Relaxed structures from a DFT study of the aqueous equilibrium [Ru(C3H2O4)(H2O)4]⁺ + C3H2O4²⁻ ⇌ [Ru(C3H2O4)2(H2O)2]⁻ + 2 H2O; ligand, in any protonation state: malonate

They can include metastable forms and fragments. Learned potentials proposed many of the starting structures.

A dissolved species (6 C, 8 H, 10 O and 1 Ru atoms, charge -1, doublet), relaxed in B3LYP-D4 in a continuum of water:
25
pbc="F F F"
Ru 0.366 -0.131 0.815
O 1.946 -1.189 0.123
C 1.994 -1.726 -1.059
O 2.989 -2.348 -1.446
C 0.8 -1.548 -1.99
C -0.582 -1.81 -1.405
O -0.882 -1.288 -0.255
O -1.4 -2.489 -2.035
H 0.939 -2.175 -2.877
H 0.81 -0.493 -2.313
O -1.157 0.924 1.631
C -1.994 1.637 0.941
O -2.93 2.237 1.48
C -1.819 1.702 -0.572
C -0.412 1.96 -1.095
O 0.573 1.275 -0.598
O -0.227 2.793 -1.988
H -2.499 2.455 -0.982
H -2.124 0.716 -0.964
O 1.701 0.963 2.047
O 0.203 -1.547 2.379
H -0.678 -1.583 2.791
H 2.293 1.56 1.557
H 1.255 1.521 2.708
H 0.835 -1.417 3.107

A dissolved species (6 C, 10 H, 11 O and 1 Ru atoms, charge -1, doublet), relaxed in B3LYP-D4 in a continuum of water:
28
pbc="F F F"
Ru -0.627 -0.568 -0.74
O 0.371 0.766 -1.898
C 1.627 0.691 -2.193
O 2.162 1.483 -2.979
C 2.466 -0.384 -1.508
C 1.919 -1.803 -1.556
O 0.682 -2.007 -1.203
O 2.648 -2.74 -1.892
H 2.526 -0.104 -0.443
H 3.478 -0.375 -1.924
O -0.215 3.676 3.139
C -0.438 2.654 2.455
O -1.264 2.601 1.491
C 0.364 1.386 2.836
C -0.077 0.188 2.038
O 0.407 0.134 0.836
O -0.895 -0.628 2.502
H 0.233 1.205 3.911
H 1.425 1.602 2.643
O -1.733 -1.13 -2.427
O -2.038 0.894 -0.278
O -1.754 -1.91 0.427
H -2.462 -1.752 -2.254
H -1.212 -1.512 -3.155
H -2.884 0.537 0.04
H -1.713 1.552 0.434
H -1.522 -1.617 1.361
H -1.473 -2.836 0.337

A dissolved species (6 C, 8 H, 10 O and 1 Ru atoms, charge -1, doublet), relaxed in B3LYP-D4 in a continuum of water:
25
pbc="F F F"
Ru 0.327 -0.077 0.808
O 1.904 -1.156 0.14
C 1.964 -1.694 -1.04
O 2.961 -2.321 -1.414
C 0.782 -1.515 -1.985
C -0.609 -1.758 -1.414
O -0.915 -1.23 -0.268
O -1.429 -2.43 -2.05
H 0.924 -2.15 -2.865
H 0.805 -0.462 -2.317
O -1.203 0.985 1.598
C -2.025 1.702 0.894
O -2.964 2.311 1.418
C -1.832 1.759 -0.617
C -0.418 2.004 -1.128
O 0.558 1.314 -0.623
O -0.221 2.832 -2.025
H -2.502 2.517 -1.037
H -2.142 0.775 -1.009
O 1.638 1.073 2.009
O 0.131 -1.489 2.376
H -0.743 -1.484 2.802
H 1.666 0.821 2.948
H 2.562 1.07 1.703
H 0.779 -1.395 3.095

A dissolved species (6 C, 10 H, 11 O and 1 Ru atoms, charge -1, doublet), relaxed in B3LYP-D4 in a continuum of water:
28
pbc="F F F"
Ru -0.371 0.12 0.97
O -0.144 -1.076 -0.733
C -0.222 -0.712 -1.943
O -0.469 0.465 -2.33
C 0.035 -1.799 -2.975
C -0.377 -1.527 -4.412
O -0.672 -0.281 -4.74
O -0.408 -2.42 -5.245
H 1.125 -1.98 -2.99
H -0.422 -2.743 -2.649
O -0.665 1.239 2.671
C 0.271 1.596 3.48
O 0.057 2.334 4.455
C 1.68 1.054 3.245
C 2.233 1.2 1.834
O 1.538 0.732 0.842
O 3.343 1.714 1.652
H 2.372 1.521 3.953
H 1.64 -0.028 3.459
O -2.427 -0.363 0.933
O -0.907 1.849 -0.158
O 0.043 -1.454 2.024
H -0.628 0.279 -3.897
H -2.648 -1.125 0.371
H -2.82 -0.544 1.804
H -0.357 2.631 0.01
H -0.753 1.562 -1.1
H -0.05 -2.245 1.468

A dissolved species (6 C, 10 H, 11 O and 1 Ru atoms, charge -1, doublet), relaxed in B3LYP-D4 in a continuum of water:
28
pbc="F F F"
Ru 0.326 -0.826 -0.392
O 1.536 -0.32 1.118
C 1.466 -0.738 2.344
O 2.234 -0.316 3.215
C 0.394 -1.76 2.698
C 0.183 -2.908 1.722
O 0.182 -2.643 0.45
O 0.006 -4.056 2.142
H -0.56 -1.206 2.737
H 0.592 -2.163 3.697
O -1.42 2.547 0.616
C -1.064 3.494 -0.152
O -1.169 4.709 0.124
C -0.455 3.153 -1.534
C -0.459 1.67 -1.782
O 0.508 1.01 -1.233
O -1.384 1.125 -2.421
H 0.575 3.539 -1.544
H -1.034 3.678 -2.305
O -1.311 -0.044 0.649
O 1.974 -1.58 -1.48
O -0.938 -1.365 -1.952
H 2.712 -0.949 -1.545
H -1.352 0.971 0.587
H -0.481 -1.807 -2.688
H 2.353 -2.381 -1.077
H -1.257 -0.465 -2.301
H -2.159 -0.371 0.309

A dissolved species (6 C, 12 H, 12 O and 1 Ru atoms, charge -1, doublet), relaxed in B3LYP-D4 in a continuum of water:
31
pbc="F F F"
Ru 0 0 0
O 2.288 2.978 -1.132
C 2.348 3.068 -2.4
O 3.218 3.714 -3.02
C 1.283 2.343 -3.257
C 0.211 1.735 -2.393
O 0.505 0.582 -1.884
O -0.837 2.362 -2.142
H 1.802 1.563 -3.834
H 0.853 3.071 -3.958
O -2.288 -2.978 1.132
C -2.347 -3.069 2.4
O -3.216 -3.717 3.02
C -1.283 -2.343 3.258
C -0.212 -1.735 2.393
O -0.506 -0.582 1.884
O 0.838 -2.361 2.143
H -1.803 -1.563 3.834
H -0.852 -3.07 3.959
O -1.617 1.307 0.068
O 1.235 1.495 0.668
O -1.236 -1.495 -0.668
O 1.617 -1.306 -0.068
H -1.569 1.935 0.809
H -1.512 1.84 -0.783
H 1.623 2.079 -0.085
H 1.985 1.182 1.201
H -1.623 -2.079 0.084
H -1.985 -1.182 -1.202
H 1.512 -1.84 0.783
H 1.569 -1.935 -0.809

A dissolved species (6 C, 10 H, 11 O and 1 Ru atoms, charge -1, doublet), relaxed in B3LYP-D4 in a continuum of water:
28
pbc="F F F"
Ru -0.897 0.144 -0.243
O -2.503 -0.349 0.855
C -2.601 -0.305 2.15
O -3.613 -0.706 2.733
C -1.427 0.246 2.946
C -0.741 1.491 2.399
O -0.496 1.547 1.127
O -0.416 2.407 3.162
H -1.744 0.429 3.978
H -0.661 -0.549 2.961
O 2.913 -0.768 0.276
C 3.635 -0.276 -0.646
O 4.875 -0.128 -0.573
C 2.962 0.183 -1.961
C 1.498 -0.16 -1.972
O 0.726 0.666 -1.351
O 1.092 -1.222 -2.493
H 3.101 1.272 -2.039
H 3.481 -0.298 -2.802
O -1.322 -1.325 -1.645
O 0.397 -1.166 0.748
O -2.135 1.543 -1.228
H -0.43 -1.446 -2.124
H -1.975 -1.061 -2.316
H 0.218 -2.098 0.543
H 1.373 -1.006 0.508
H -2.288 1.339 -2.167
H -3.021 1.596 -0.828

A dissolved species (6 C, 12 H, 12 O and 1 Ru atoms, charge -1, doublet), relaxed in B3LYP-D4 in a continuum of water:
31
pbc="F F F"
Ru 0.038 0.029 0.035
O 2.23 3.079 -1.141
C 2.273 3.133 -2.41
O 3.15 3.738 -3.064
C 1.171 2.418 -3.227
C 0.142 1.798 -2.321
O 0.466 0.636 -1.837
O -0.9 2.406 -2.019
H 1.659 1.647 -3.841
H 0.705 3.157 -3.892
O -2.515 -2.623 1.178
C -2.466 -2.808 2.435
O -3.37 -3.356 3.1
C -1.224 -2.335 3.229
C -0.149 -1.777 2.337
O -0.37 -0.568 1.907
O 0.837 -2.455 2.002
H -1.566 -1.562 3.933
H -0.842 -3.188 3.806
O -1.684 1.216 0.143
O 1.087 1.704 0.715
O -1.059 -1.585 -0.643
O 1.79 -1.125 -0.031
H -1.614 1.771 -0.694
H -2.502 0.695 0.066
H 1.503 2.234 -0.054
H 1.832 1.451 1.286
H -0.495 -2.301 -0.983
H -1.625 -2.002 0.11
H 1.643 -1.775 0.72
H 1.855 -1.653 -0.846

A dissolved species (6 C, 8 H, 10 O and 1 Ru atoms, charge -1, doublet), relaxed in B3LYP-D4 in a continuum of water:
25
pbc="F F F"
Ru -0.138 -0.164 0.879
O 1.319 -0.623 -0.422
C 1.962 0.251 -1.135
O 2.826 -0.096 -1.948
C 1.615 1.725 -0.974
C 1.495 2.257 0.45
O 0.804 1.573 1.311
O 2.03 3.329 0.754
H 2.343 2.328 -1.524
H 0.627 1.868 -1.445
O -1.333 0.708 -0.482
C -1.798 0.106 -1.533
O -2.503 0.701 -2.355
C -1.437 -1.357 -1.758
C -1.571 -2.299 -0.567
O -1.082 -1.928 0.577
O -2.114 -3.4 -0.712
H -0.373 -1.376 -2.053
H -2.026 -1.748 -2.594
O -1.609 0.287 2.333
O 0.994 -1.092 2.412
H -1.711 1.238 2.508
H -1.457 -0.13 3.199
H 1.453 -0.463 2.996
H 1.683 -1.696 2.084

A dissolved species (6 C, 10 H, 11 O and 1 Ru atoms, charge -1, doublet), relaxed in B3LYP-D4 in a continuum of water:
28
pbc="F F F"
Ru 0.487 1.111 0.398
O 1.706 -4.274 -1.24
C 0.534 -4.45 -0.654
O 0.08 -5.571 -0.483
C -0.235 -3.213 -0.224
C 0.473 -1.869 -0.278
O -0.133 -0.909 0.286
O 1.579 -1.771 -0.876
H -1.119 -3.142 -0.881
H -0.631 -3.38 0.788
O -2.317 1.957 -2.454
C -1.673 1.985 -1.4
O -0.508 1.414 -1.31
C -2.21 2.753 -0.201
C -2.242 2.032 1.147
O -1.189 1.404 1.541
O -3.266 2.105 1.845
H -1.548 3.627 -0.07
H -3.213 3.122 -0.435
O 1.516 0.543 2.154
O 2.282 0.753 -0.708
O 1.079 2.95 0.592
H 1.901 -3.281 -1.25
H 1.23 0.996 2.965
H 2.483 0.638 2.116
H 2.284 1.222 -1.559
H 2.207 -0.217 -0.924
H 0.443 3.465 1.115

A dissolved species (6 C, 8 H, 10 O and 1 Ru atoms, charge -1, doublet), relaxed in B3LYP-D4 in a continuum of water:
25
pbc="F F F"
Ru -0.156 0.889 0.062
O -1.522 0.717 -1.422
C -1.987 -0.416 -1.852
O -2.806 -0.471 -2.776
C -1.478 -1.701 -1.209
C -1.439 -1.743 0.313
O -0.934 -0.731 0.951
O -1.864 -2.734 0.916
H -2.067 -2.547 -1.577
H -0.438 -1.832 -1.554
O 1.165 1.189 1.564
C 2.1 0.346 1.883
O 2.876 0.564 2.82
C 2.212 -0.954 1.094
C 2.164 -0.851 -0.426
O 1.241 -0.121 -0.973
O 2.981 -1.474 -1.112
H 1.351 -1.576 1.393
H 3.126 -1.477 1.389
O 0.585 2.655 -0.836
O -1.548 2.091 1.12
H 0.201 3.478 -0.486
H 0.464 2.691 -1.8
H -1.896 1.671 1.925
H -2.329 2.337 0.594

A dissolved species (6 C, 10 H, 11 O and 1 Ru atoms, charge -1, doublet), relaxed in B3LYP-D4 in a continuum of water:
28
pbc="F F F"
Ru -0.534 -0.204 -0.173
O -0.518 -2.085 -0.879
C -1.04 -2.49 -1.993
O -0.945 -3.665 -2.365
C -1.766 -1.473 -2.868
C -2.702 -0.493 -2.175
O -2.315 0.056 -1.061
O -3.797 -0.223 -2.677
H -2.316 -2.001 -3.653
H -0.984 -0.868 -3.359
O 3.743 2.708 2.309
C 2.731 2.051 1.981
O 1.711 2.548 1.407
C 2.761 0.54 2.31
C 1.462 -0.147 1.98
O 1.275 -0.372 0.714
O 0.625 -0.408 2.861
H 2.999 0.424 3.376
H 3.578 0.098 1.72
O -1.565 -0.882 1.522
O 0.585 0.427 -1.854
O -0.574 1.741 0.577
H 1.443 0.799 -1.584
H 0.349 2.041 0.915
H -0.869 -0.773 2.237
H 0.148 1.129 -2.367
H -1.174 1.833 1.335
H -2.311 -0.309 1.765

A dissolved species (6 C, 10 H, 11 O and 1 Ru atoms, charge -1, doublet), relaxed in B3LYP-D4 in a continuum of water:
28
pbc="F F F"
Ru -0.448 -0.859 0.054
O -2.412 -0.832 -0.424
C -2.981 0.09 -1.138
O -4.169 0.003 -1.476
C -2.175 1.326 -1.516
C -0.799 1.104 -2.135
O 0.025 0.295 -1.555
O -0.482 1.73 -3.158
H -2.773 1.953 -2.186
H -2.008 1.885 -0.579
O 3.504 2.283 2.122
C 2.494 1.756 1.671
O 1.371 1.759 2.358
C 2.48 1.057 0.321
C 2.595 -0.462 0.506
O 1.523 -1.177 0.527
O 3.718 -0.961 0.668
H 3.351 1.399 -0.247
H 1.559 1.303 -0.218
O -0.611 0.678 1.254
O -0.948 -2.139 1.683
O -0.258 -2.527 -1.253
H -1.251 0.489 1.96
H 0.57 1.303 1.871
H -1.764 -2.648 1.535
H -0.261 -2.795 1.895
H -0.457 -3.393 -0.858
H 0.609 -2.617 -1.684

A dissolved species (6 C, 8 H, 10 O and 1 Ru atoms, charge -1, doublet), relaxed in B3LYP-D4 in a continuum of water:
25
pbc="F F F"
Ru 0.19 0.157 -0.795
O -3.402 2.535 2.88
C -2.601 2.066 2.046
O -1.671 2.715 1.479
C -2.785 0.56 1.693
C -1.76 0.149 0.702
O -1.914 0.298 -0.551
O -0.577 -0.198 1.068
H -3.795 0.422 1.284
H -2.685 -0.025 2.618
O 0.153 -1.788 -1.215
C 1.081 -2.646 -0.903
O 1.085 -3.789 -1.364
C 2.133 -2.201 0.103
C 2.899 -0.938 -0.278
O 2.218 0.101 -0.646
O 4.133 -0.916 -0.213
H 1.603 -1.981 1.046
H 2.841 -3.017 0.282
O 0.679 0.655 -2.772
O 0.158 2.167 -0.3
H 1.01 2.564 -0.057
H 0.013 0.427 -3.445
H -0.53 2.405 0.412
H 1.524 0.277 -3.076

A dissolved species (6 C, 10 H, 11 O and 1 Ru atoms, charge -1, doublet), relaxed in B3LYP-D4 in a continuum of water:
28
pbc="F F F"
Ru -0.897 0.284 0.004
O -0.953 -1.571 -0.747
C -0.957 -1.905 -1.999
O -0.949 -3.089 -2.354
C -0.948 -0.794 -3.042
C -1.873 0.389 -2.799
O -1.956 0.872 -1.596
O -2.516 0.877 -3.734
H -1.154 -1.22 -4.029
H 0.079 -0.389 -3.053
O 4.313 -1.408 1.891
C 3.259 -0.824 1.557
O 2.96 -0.503 0.365
C 2.266 -0.488 2.696
C 1.113 0.333 2.189
O 0.159 -0.329 1.629
O 1.139 1.583 2.253
H 2.812 0.05 3.483
H 1.904 -1.442 3.107
O -2.749 -0.09 0.947
O 0.967 0.568 -0.9
O -0.836 2.218 0.754
H 1.729 0.168 -0.357
H -0.061 2.181 1.414
H -2.903 0.465 1.731
H 1.185 1.506 -1.022
H -1.629 2.476 1.256
H -3.504 0.081 0.355

A dissolved species (6 C, 10 H, 11 O and 1 Ru atoms, charge -1, doublet), relaxed in B3LYP-D4 in a continuum of water:
28
pbc="F F F"
Ru 0.828 0.322 -0.745
O 0.138 0.928 3.114
C -0.675 0.073 3.588
O -1.224 0.167 4.707
C -1.037 -1.174 2.745
C -0.153 -1.288 1.532
O -0.501 -0.545 0.54
O 0.88 -1.995 1.563
H -2.09 -1.065 2.442
H -0.946 -2.063 3.384
O 0.29 -0.704 -2.364
C -0.934 -0.8 -2.806
O -1.205 -1.509 -3.777
C -2.03 -0.03 -2.085
C -1.73 1.417 -1.715
O -0.577 1.692 -1.186
O -2.58 2.293 -1.906
H -2.948 -0.07 -2.679
H -2.212 -0.561 -1.135
O 2.308 -1.096 -0.357
O 2.215 1.377 -1.951
O 1.396 1.403 0.917
H 1.931 -1.602 0.435
H 3.171 -0.729 -0.101
H 1.824 2.135 -2.42
H 2.625 0.828 -2.642
H 2.345 1.421 1.12
H 0.89 1.174 1.777
